Relaxed surfaces of Si2F3O3H (P3)

Miller indices refer to the conventional cell with roughly a = 5.1 Å, c = 4.8 Å. A slab's termination, or an adsorbate's site, needn't be the most stable one. Unless it was free, the lattice is the bulk crystal's, which may come from another functional.

A (0001) slab (9 F, 3 H, 9 O and 6 Si atoms), relaxed in r2SCAN with the first 11 atoms held:
27
Lattice="5.0861 0 0 -2.5431 4.4047 0 0 0 27.5301" pbc="T T F"
F 0 0 11.316
F 2.543 1.468 11.537
Si 2.543 1.468 13.107
O 2.112 0.005 13.625
O 4.026 1.827 13.625
O 1.491 2.574 13.625
Si 0 2.936 14.104
H 0 0 15.066
F 0 2.936 15.678
F 0 0 15.993
F 2.543 1.468 16.214
F 2.543 1.468 6.896
Si 2.543 1.468 8.468
O -1.048 1.829 8.952
O 1.483 2.582 8.952
O -0.435 4.398 8.952
Si 0 2.936 9.477
H 0 0 10.392
F 0 2.936 11.035
Si 2.543 1.468 17.802
O -1.071 1.867 18.292
O 1.462 2.544 18.292
O -0.391 4.399 18.292
Si 0 2.936 18.85
H 0 0 19.239
F 0 0 20.164
F 0 2.936 20.402
